Relaxed structures: I4/mmm Pa(101) on Fm-3m TiC(100)

4 cells of Pa(101) on 4 of TiC(100), with [1-1-1] along [011]; the film is strained by −1.0% and −4.1% in the plane and +4.4% along its normal. The learned potential PET-MAD placed the film on the substrate, for up to three pairs of terminations. DFT then relaxed up to 6 Å on each side of the interface, with the rest of the substrate held and the rest of the film rigid, and the same atoms of each slab alone.

The interface (C24Pa20Ti24), relaxed in r2SCAN+rVV10:
68
Lattice="3.0589 0 0 0 12.2356 0 0 0 38.4" pbc="T T F"
C 3.058 0 7.359
C 3.058 3.059 7.359
C 3.058 6.118 7.359
C 3.058 9.177 7.359
Ti 1.528 1.53 7.46
Ti 1.528 4.589 7.46
Ti 1.528 7.648 7.46
Ti 1.528 10.707 7.46
Ti 3.058 0.002 9.549
C 1.528 1.529 9.533
Ti 3.058 3.061 9.549
C 1.528 4.588 9.533
Ti 3.058 6.12 9.549
C 1.528 7.647 9.533
Ti 3.058 9.178 9.549
C 1.528 10.706 9.533
C 3.059 -0.001 11.686
Ti 1.528 1.532 11.694
C 3.059 3.058 11.686
Ti 1.528 4.591 11.694
C 3.059 6.117 11.686
Ti 1.528 7.649 11.694
C 3.059 9.176 11.686
Ti 1.528 10.708 11.694
Ti 3.057 0 13.843
Ti 0.003 3.059 13.839
Ti 3.058 6.12 13.84
Ti 3.055 9.177 13.844
C 1.53 1.528 13.859
C 1.531 4.59 13.856
C 1.527 7.651 13.861
C 1.527 10.707 13.868
Ti 1.535 1.532 15.979
C 0.009 3.061 16.017
Ti 1.536 4.591 15.973
C 0.002 6.121 16.023
Ti 1.522 7.648 15.982
C 3.048 9.18 16.039
Ti 1.521 10.705 15.986
C 3.056 12.233 16.032
Ti 3.049 0.016 18.084
Ti 0.024 3.074 18.067
Ti 0.006 6.109 18.078
Ti 3.029 9.158 18.095
C 1.544 4.591 18.234
C 1.542 1.536 18.254
C 1.519 7.644 18.262
C 1.517 10.707 18.334
Pa 1.897 1.603 20.672
Pa 1.675 4.572 20.697
Pa 1.501 7.643 20.687
Pa 0.826 10.776 20.711
Pa 0.88 0.071 23.228
Pa 2.627 6.254 23.247
Pa 1.954 9.285 23.238
Pa 0.154 3.162 23.276
Pa 1.753 1.954 25.76
Pa 0.988 5.013 25.76
Pa 0.224 8.072 25.76
Pa 2.518 11.131 25.76
Pa 0.151 0.667 28.376
Pa 2.446 3.725 28.376
Pa 1.681 6.784 28.376
Pa 0.916 9.843 28.376
Pa 1.154 2.26 30.911
Pa 0.389 5.319 30.911
Pa 2.683 8.378 30.911
Pa 1.918 11.437 30.911

The strained slab of I4/mmm Pa(101) alone (Pa20), relaxed in r2SCAN+rVV10:
20
Lattice="3.0589 0 0 0 12.2356 0 0 0 24" pbc="T T F"
Pa 0.272 1.413 7.025
Pa 0.721 7.574 7.028
Pa 2.158 10.66 7.015
Pa 1.917 4.472 7.05
Pa 2.095 9.152 9.54
Pa 0.408 3.034 9.566
Pa 2.61 6.106 9.562
Pa 1.204 12.19 9.584
Pa 1.888 1.754 12.081
Pa 1.123 4.813 12.081
Pa 0.358 7.872 12.081
Pa 2.652 10.931 12.081
Pa 0.286 0.466 14.697
Pa 2.58 3.525 14.697
Pa 1.815 6.584 14.697
Pa 1.051 9.643 14.697
Pa 1.288 2.059 17.232
Pa 0.523 5.118 17.232
Pa 2.818 8.177 17.232
Pa 2.053 11.236 17.232
